Relaxed structures from a DFT study of Ga on As's site at the Ga core of the 30° Shockley partial in GaAs (F-43m)

They can include metastable forms and reference structures, such as a clean host or a free molecule. Learned potentials proposed many of the starting structures, and made any amorphous part.

The defect in the dipole's cell (As287Ga289), relaxed in r2SCAN:
576
Lattice="21.4436 -19.6645 0.9696 20.3312 19.6645 -0.8532 0 0 16.0337" pbc="T T T"
As 12.497 9.399 -0.346
Ga 28.722 10.22 -0.29
As 17.194 6.135 -0.182
As 24.151 6.118 -0.158
Ga 19.515 6.943 -0.152
Ga 26.459 6.928 -0.214
As 19.486 9.396 -0.161
As 26.426 9.381 -0.213
Ga 14.828 10.22 -0.226
Ga 21.803 10.206 -0.158
As 14.853 12.682 -0.202
Ga 17.26 3.685 -0.12
As 21.803 12.661 -0.12
Ga 17.186 13.489 -0.124
Ga 24.113 13.475 -0.15
As 24.136 15.929 -0.074
As 17.267 15.944 -0.029
Ga 19.592 16.777 -0.009
As 12.969 -0.456 0.141
Ga 15.214 0.416 0.051
Ga 26.867 -2.875 0.232
Ga 12.986 -2.917 0.286
As 29.293 -6.949 0.405
As 31.689 -3.63 0.448
Ga 10.728 -6.307 0.469
Ga 31.637 -6.123 0.509
As 10.756 -3.897 0.476
As 8.39 -7.011 0.595
Ga 6.099 -2.903 0.721
Ga 34.057 -2.798 0.873
As 6.142 -0.429 0.861
Ga 3.904 0.441 0.969
As 41.236 -0.423 1.106
Ga 38.95 0.416 1.169
As 4.221 2.884 1.205
As 34.182 -0.354 1.275
Ga 6.582 3.686 1.269
As 6.637 6.143 1.371
Ga 34.495 3.76 1.512
As 34.527 6.199 1.537
Ga 8.982 6.927 1.561
Ga 11.332 10.244 1.631
As 11.428 2.809 1.685
As 32.198 2.995 1.667
As 13.69 6.129 1.73
Ga 29.91 6.989 1.664
As 29.89 9.429 1.69
As 9.584 -0.623 1.764
Ga 13.744 3.675 1.801
Ga 27.69 3.651 1.826
As 27.628 6.114 1.773
Ga 16.017 6.948 1.809
Ga 22.991 6.934 1.847
As 16 9.404 1.791
As 22.959 9.387 1.842
Ga 18.325 10.214 1.843
Ga 25.269 10.198 1.8
As 25.26 12.65 1.835
As 30.06 -0.416 1.942
As 25.387 2.845 1.893
As 18.432 2.859 1.908
Ga 20.745 3.671 1.914
As 20.678 6.124 1.86
As 18.338 12.669 1.883
Ga 20.659 13.486 1.898
As 23.222 -0.425 2.035
Ga 25.525 0.392 1.994
As 20.716 15.941 1.986
Ga 23.03 16.772 1.963
As 16.276 -0.413 2.112
Ga 11.766 0.396 2.075
Ga 18.575 0.41 2.064
As 18.737 -16.784 2.212
Ga 21.047 -15.956 2.178
As 21.045 -3.686 2.183
Ga 16.407 -2.866 2.214
Ga 23.359 -2.874 2.184
As 21.108 -13.501 2.252
Ga 16.5 -12.665 2.313
Ga 23.427 -12.685 2.262
As 16.501 -10.216 2.335
As 23.449 -10.228 2.29
Ga 18.81 -9.404 2.291
Ga 25.774 -9.418 2.334
As 18.786 -6.951 2.273
As 25.766 -6.961 2.306
Ga 21.098 -6.139 2.257
As 14.115 -3.704 2.305
As 28.054 -3.69 2.277
Ga 30.367 -2.822 2.343
Ga 14.153 -6.158 2.351
Ga 28.094 -6.148 2.38
Ga 9.555 -3.011 2.408
Ga 32.187 0.655 2.372
As 30.45 -10.262 2.49
Ga 11.875 -9.443 2.464
As 11.859 -7 2.494
As 32.8 -6.946 2.561
Ga 7.231 -6.204 2.614
As 7.25 -3.759 2.67
Ga 7.496 0.413 2.748
Ga 35.141 -6.152 2.767
As 35.204 -3.694 2.865
Ga 37.559 -2.889 2.95
As 2.839 -0.427 2.98
Ga 0.557 0.421 3.042
As 37.798 -0.433 3.152
Ga 35.515 0.369 3.248
As 7.797 2.827 3.261
As 35.622 2.86 3.461
Ga 10.171 3.587 3.611
As 10.164 6.072 3.599
Ga 33.379 6.994 3.561
Ga 31.088 3.846 3.68
As 31.051 6.261 3.674
Ga 12.493 6.932 3.708
As 12.494 9.405 3.665
Ga 28.736 10.22 3.714
As 14.927 2.857 3.849
As 28.846 2.858 3.826
As 17.188 6.129 3.83
As 24.16 6.12 3.845
Ga 26.467 6.939 3.783
As 26.433 9.392 3.789
Ga 14.826 10.221 3.785
As 14.846 12.683 3.819
As 21.918 2.852 3.924
Ga 17.253 3.674 3.894
Ga 24.222 3.665 3.895
Ga 19.511 6.939 3.859
As 19.487 9.394 3.85
Ga 21.805 10.208 3.852
As 21.813 12.665 3.891
Ga 17.178 13.489 3.891
Ga 24.128 13.483 3.86
As 24.182 15.942 3.936
As 26.629 -0.427 4.041
Ga 22.061 0.401 4.031
Ga 28.913 0.379 3.963
As 17.238 15.944 3.988
Ga 19.565 16.775 4.003
As 19.766 -0.417 4.057
Ga 15.057 0.412 4.088
As 22.188 -16.782 4.176
Ga 17.583 -15.96 4.233
Ga 24.516 -15.953 4.187
As 17.576 -3.688 4.213
As 24.529 -3.695 4.211
Ga 19.877 -2.868 4.178
Ga 26.846 -2.87 4.247
As 12.733 -0.435 4.198
As 17.64 -13.502 4.299
As 24.585 -13.498 4.27
Ga 19.95 -12.682 4.265
Ga 26.917 -12.685 4.334
As 19.964 -10.226 4.292
Ga 22.28 -9.411 4.29
As 15.325 -6.962 4.34
As 22.263 -6.957 4.269
Ga 17.628 -6.14 4.278
Ga 24.585 -6.148 4.294
Ga 12.94 -2.884 4.299
As 13.048 -10.236 4.437
As 26.95 -10.224 4.353
Ga 15.348 -9.41 4.351
As 29.297 -6.936 4.414
As 31.668 -3.588 4.398
Ga 29.285 -9.409 4.465
Ga 10.669 -6.142 4.486
Ga 31.629 -6.072 4.517
As 10.636 -3.662 4.5
As 8.383 -6.996 4.602
Ga 6.17 -2.904 4.725
As 6.42 -0.44 4.819
Ga 34.048 -2.841 4.867
Ga 4.095 0.415 4.941
Ga 32.256 0.649 4.856
As 41.157 -0.425 5.132
Ga 38.87 0.416 5.207
As 4.251 2.872 5.204
As 34.381 -0.427 5.276
Ga 6.598 3.677 5.263
As 6.647 6.139 5.368
Ga 34.514 3.755 5.483
As 34.535 6.196 5.542
As 32.231 2.976 5.63
Ga 8.986 6.933 5.562
Ga 11.325 10.263 5.639
As 11.386 2.787 5.716
As 13.675 6.12 5.745
Ga 29.904 7.005 5.703
As 29.889 9.442 5.711
Ga 13.723 3.655 5.82
Ga 27.666 3.692 5.805
As 27.616 6.143 5.785
Ga 16.007 6.941 5.82
As 15.992 9.4 5.803
As 22.96 9.383 5.849
Ga 25.271 10.189 5.809
As 25.257 12.64 5.849
As 30.237 -0.349 5.925
As 18.44 2.858 5.914
As 25.375 2.854 5.905
Ga 20.752 3.67 5.921
As 20.683 6.122 5.867
Ga 22.996 6.931 5.852
Ga 18.32 10.21 5.853
As 18.334 12.666 5.893
Ga 20.656 13.485 5.904
Ga 18.596 0.409 6.037
Ga 25.479 0.4 6.032
As 20.713 15.941 5.985
Ga 23.031 16.778 5.957
As 16.304 -0.419 6.059
As 23.189 -0.424 6.062
As 18.719 -16.785 6.223
Ga 21.035 -15.955 6.189
As 21.033 -3.688 6.197
Ga 16.412 -2.871 6.208
Ga 23.341 -2.874 6.193
As 21.102 -13.499 6.262
Ga 16.504 -12.664 6.318
Ga 23.422 -12.677 6.272
As 16.502 -10.215 6.347
As 23.449 -10.221 6.298
Ga 18.81 -9.404 6.301
Ga 25.776 -9.407 6.344
As 18.784 -6.952 6.286
As 25.774 -6.948 6.314
Ga 14.159 -6.159 6.345
Ga 21.095 -6.14 6.267
As 14.119 -3.707 6.284
As 28.072 -3.659 6.276
Ga 30.399 -2.782 6.31
Ga 11.627 0.386 6.272
Ga 11.875 -9.44 6.44
As 11.863 -7 6.436
Ga 28.103 -6.12 6.388
As 30.449 -10.256 6.497
As 32.783 -6.925 6.569
Ga 7.227 -6.217 6.633
Ga 9.523 -3.009 6.626
As 7.226 -3.777 6.717
Ga 35.125 -6.144 6.789
As 35.172 -3.687 6.894
As 2.875 -0.419 6.916
Ga 7.352 0.435 6.949
Ga 37.523 -2.877 6.968
Ga 0.585 0.42 6.994
As 37.709 -0.416 7.205
As 9.518 -0.616 7.256
Ga 35.413 0.445 7.337
As 7.76 2.854 7.29
As 35.603 2.904 7.478
Ga 10.149 3.606 7.633
As 10.154 6.085 7.609
Ga 33.372 7 7.563
Ga 31.089 3.73 7.666
As 31.072 6.183 7.671
Ga 12.483 6.946 7.719
As 12.482 9.425 7.678
Ga 28.723 10.221 7.728
As 28.809 2.905 7.812
As 17.196 6.135 7.837
Ga 26.459 6.932 7.805
As 26.427 9.384 7.805
Ga 14.819 10.227 7.797
As 14.833 12.688 7.835
Ga 28.987 0.47 7.876
As 21.915 2.85 7.939
As 14.949 2.855 7.854
Ga 17.263 3.685 7.898
Ga 24.22 3.668 7.909
As 24.152 6.119 7.859
Ga 19.517 6.942 7.865
As 19.487 9.395 7.858
Ga 21.805 10.204 7.86
As 21.803 12.659 7.899
Ga 17.17 13.492 7.899
Ga 24.114 13.472 7.867
As 24.137 15.927 7.945
As 26.696 -0.41 8.01
As 17.234 15.947 7.989
Ga 19.572 16.778 8.008
As 19.725 -0.415 8.077
Ga 15.216 0.416 8.069
Ga 22.027 0.398 8.054
As 22.195 -16.784 8.174
Ga 17.581 -15.957 8.247
Ga 24.523 -15.955 8.184
As 17.561 -3.684 8.227
As 24.528 -3.686 8.209
Ga 19.866 -2.866 8.191
Ga 26.844 -2.862 8.236
As 12.971 -0.455 8.159
As 17.639 -13.499 8.309
As 24.588 -13.5 8.269
Ga 19.949 -12.681 8.275
Ga 26.921 -12.694 8.335
As 19.966 -10.225 8.3
Ga 22.282 -9.409 8.299
As 22.267 -6.955 8.276
Ga 17.618 -6.137 8.289
Ga 24.586 -6.14 8.299
Ga 12.988 -2.916 8.304
As 13.027 -10.216 8.444
As 26.95 -10.23 8.358
Ga 15.337 -9.408 8.359
As 15.311 -6.957 8.351
As 29.292 -6.93 8.422
As 31.62 -3.561 8.396
Ga 29.281 -9.403 8.472
Ga 10.729 -6.305 8.486
Ga 31.617 -6.041 8.535
As 10.758 -3.896 8.494
As 8.392 -7.009 8.612
Ga 6.1 -2.903 8.738
Ga 33.984 -2.812 8.893
As 6.142 -0.428 8.877
Ga 3.904 0.441 8.985
As 41.228 -0.425 9.117
Ga 38.94 0.412 9.178
As 4.221 2.883 9.222
As 34.177 -0.366 9.3
Ga 6.582 3.687 9.285
As 6.636 6.144 9.387
Ga 34.491 3.758 9.513
As 34.527 6.198 9.547
Ga 8.98 6.933 9.576
As 11.428 2.811 9.701
As 32.196 2.994 9.68
As 13.688 6.136 9.743
Ga 29.911 6.994 9.683
As 29.892 9.433 9.709
Ga 11.309 10.291 9.656
As 9.584 -0.622 9.782
Ga 13.743 3.679 9.816
As 27.625 6.13 9.801
Ga 16.016 6.952 9.825
As 15.996 9.408 9.81
Ga 25.271 10.197 9.819
As 30.037 -0.384 9.896
As 18.434 2.858 9.926
As 25.385 2.853 9.916
Ga 20.747 3.671 9.932
Ga 27.683 3.673 9.852
As 20.68 6.123 9.877
Ga 22.993 6.934 9.866
As 22.961 9.386 9.859
Ga 18.322 10.216 9.859
As 25.262 12.649 9.853
As 18.333 12.672 9.9
Ga 20.654 13.486 9.914
Ga 25.523 0.4 10.007
As 20.706 15.942 9.999
Ga 23.023 16.772 9.977
As 16.279 -0.414 10.129
As 23.222 -0.422 10.056
Ga 11.767 0.397 10.092
Ga 18.577 0.409 10.083
As 18.733 -16.788 10.225
Ga 21.043 -15.958 10.193
As 21.044 -3.685 10.204
Ga 16.409 -2.866 10.232
Ga 23.358 -2.873 10.2
As 21.105 -13.502 10.268
Ga 16.499 -12.665 10.327
Ga 23.425 -12.685 10.278
As 23.446 -10.229 10.305
Ga 18.81 -9.403 10.306
Ga 25.77 -9.414 10.349
As 18.787 -6.951 10.289
As 25.764 -6.957 10.318
Ga 21.099 -6.138 10.271
As 14.117 -3.703 10.323
As 28.054 -3.666 10.253
As 16.501 -10.216 10.35
Ga 14.155 -6.157 10.368
Ga 28.087 -6.123 10.396
Ga 9.556 -3.01 10.425
Ga 30.374 -2.774 10.365
Ga 32.17 0.645 10.364
As 30.443 -10.256 10.506
Ga 11.876 -9.44 10.482
As 11.861 -6.998 10.512
As 32.744 -6.883 10.612
Ga 7.233 -6.204 10.632
As 7.251 -3.759 10.687
Ga 35.097 -6.127 10.798
Ga 7.495 0.414 10.764
As 35.132 -3.673 10.915
Ga 37.511 -2.885 10.972
As 2.834 -0.427 10.994
Ga 0.549 0.418 11.056
As 37.802 -0.434 11.167
Ga 35.53 0.392 11.252
As 7.797 2.827 11.278
As 35.625 2.876 11.465
Ga 10.17 3.589 11.627
As 10.163 6.074 11.613
Ga 33.381 6.991 11.574
Ga 31.091 3.843 11.694
As 31.053 6.258 11.69
Ga 12.49 6.94 11.719
As 12.487 9.415 11.674
Ga 28.736 10.22 11.733
As 28.851 2.852 11.844
As 17.189 6.128 11.845
Ga 26.467 6.941 11.811
As 26.433 9.393 11.813
Ga 14.819 10.231 11.801
As 14.834 12.693 11.833
Ga 28.927 0.365 11.936
As 14.927 2.856 11.863
As 21.919 2.852 11.945
Ga 17.253 3.674 11.91
Ga 24.222 3.667 11.915
As 24.16 6.121 11.867
Ga 19.511 6.94 11.874
As 19.487 9.395 11.864
Ga 21.805 10.209 11.868
As 21.814 12.665 11.904
Ga 17.167 13.494 11.907
Ga 24.128 13.484 11.875
As 24.18 15.943 11.948
As 17.223 15.95 12
Ga 19.555 16.776 12.015
As 19.768 -0.417 12.077
As 26.637 -0.425 12.055
Ga 15.057 0.412 12.103
Ga 22.063 0.401 12.05
As 22.182 -16.785 12.191
Ga 17.585 -15.954 12.245
Ga 24.51 -15.958 12.202
As 17.578 -3.689 12.233
As 24.539 -3.694 12.23
Ga 19.88 -2.869 12.198
Ga 26.863 -2.871 12.223
As 12.733 -0.435 12.215
As 17.642 -13.497 12.314
As 24.577 -13.505 12.286
Ga 19.952 -12.68 12.281
Ga 26.907 -12.696 12.35
As 19.964 -10.224 12.308
Ga 22.281 -9.41 12.306
As 22.264 -6.956 12.286
Ga 17.63 -6.141 12.295
Ga 24.585 -6.148 12.306
Ga 31.719 -3.48 12.286
Ga 12.94 -2.884 12.316
As 26.935 -10.24 12.368
Ga 15.349 -9.41 12.367
As 15.326 -6.962 12.357
As 29.278 -6.967 12.421
As 13.049 -10.239 12.453
Ga 29.264 -9.425 12.481
Ga 10.67 -6.143 12.503
As 10.637 -3.663 12.517
As 8.383 -6.996 12.62
Ga 31.54 -5.949 12.607
Ga 6.168 -2.904 12.739
As 6.417 -0.44 12.835
Ga 32.312 0.639 12.844
Ga 33.961 -2.747 12.981
Ga 4.091 0.414 12.956
As 41.156 -0.425 13.149
Ga 38.87 0.419 13.226
As 4.249 2.871 13.22
As 34.455 -0.364 13.312
Ga 6.596 3.675 13.279
As 6.645 6.135 13.383
Ga 34.516 3.75 13.497
As 32.232 2.964 13.641
As 34.535 6.192 13.557
Ga 8.985 6.929 13.579
As 11.385 2.787 13.732
Ga 29.905 6.999 13.72
As 29.889 9.437 13.728
Ga 11.329 10.253 13.661
Ga 13.723 3.654 13.832
Ga 27.676 3.668 13.828
As 13.675 6.117 13.754
As 27.621 6.127 13.809
Ga 16.007 6.94 13.833
As 15.994 9.399 13.812
Ga 25.268 10.192 13.828
As 30.296 -0.412 13.89
As 25.379 2.849 13.926
As 18.438 2.858 13.931
Ga 20.75 3.671 13.938
As 20.681 6.123 13.884
Ga 22.994 6.932 13.87
As 22.959 9.384 13.867
Ga 18.321 10.211 13.865
As 25.256 12.643 13.867
As 18.338 12.667 13.9
Ga 20.659 13.486 13.916
Ga 25.488 0.395 14.043
As 20.715 15.943 13.994
Ga 23.031 16.779 13.969
As 16.303 -0.42 14.075
As 23.197 -0.426 14.082
Ga 18.594 0.409 14.053
As 18.716 -16.781 14.238
Ga 21.032 -15.955 14.206
As 21.042 -3.687 14.217
Ga 16.41 -2.872 14.225
Ga 23.354 -2.875 14.209
As 21.1 -13.5 14.279
Ga 16.505 -12.665 14.334
Ga 23.419 -12.68 14.289
As 23.445 -10.224 14.315
Ga 18.811 -9.403 14.319
As 18.785 -6.951 14.304
As 25.762 -6.958 14.332
Ga 21.098 -6.14 14.284
As 14.118 -3.709 14.301
As 28.09 -3.692 14.275
Ga 11.625 0.386 14.288
As 16.502 -10.215 14.364
Ga 25.771 -9.416 14.36
Ga 14.159 -6.161 14.362
Ga 28.097 -6.163 14.395
As 30.449 -10.263 14.509
Ga 11.875 -9.445 14.456
As 11.863 -7.004 14.453
Ga 30.386 -2.809 14.526
As 32.784 -6.948 14.564
Ga 7.226 -6.216 14.65
Ga 9.522 -3.009 14.642
As 7.224 -3.776 14.733
Ga 35.114 -6.132 14.803
As 35.203 -3.668 14.905
As 2.874 -0.419 14.933
Ga 37.541 -2.872 15
Ga 0.585 0.421 15.012
Ga 7.351 0.434 14.965
As 37.724 -0.41 15.234
As 9.517 -0.616 15.272
As 7.759 2.852 15.306
Ga 35.445 0.49 15.368
As 35.613 2.935 15.506
Ga 10.148 3.604 15.65
As 10.155 6.081 15.626
Ga 33.373 6.992 15.58
Ga 31.097 3.717 15.679
As 31.071 6.172 15.687
Ga 12.491 6.93 15.734
As 28.833 2.845 15.824
Ga 29.016 0.383 15.904
As 14.947 2.855 15.869
Ga 24.219 3.665 15.924
As 26.707 -0.43 16.026
As 21.913 2.85 15.955
As 19.724 -0.415 16.093
Ga 22.027 0.398 16.068
As 22.194 -16.783 16.19
Ga 24.522 -15.957 16.2
As 17.561 -3.684 16.243
As 24.544 -3.695 16.23
Ga 19.866 -2.867 16.206
Ga 17.592 -15.944 16.267
As 17.643 -13.491 16.328
As 24.587 -13.502 16.286
Ga 19.953 -12.677 16.293
As 19.968 -10.222 16.318
Ga 22.283 -9.41 16.317
As 22.266 -6.955 16.296
Ga 17.617 -6.138 16.306
Ga 24.587 -6.15 16.319
Ga 26.921 -12.699 16.352
As 26.948 -10.236 16.375
Ga 15.336 -9.411 16.376
As 15.31 -6.959 16.368
As 13.027 -10.222 16.461
Ga 29.283 -9.423 16.487
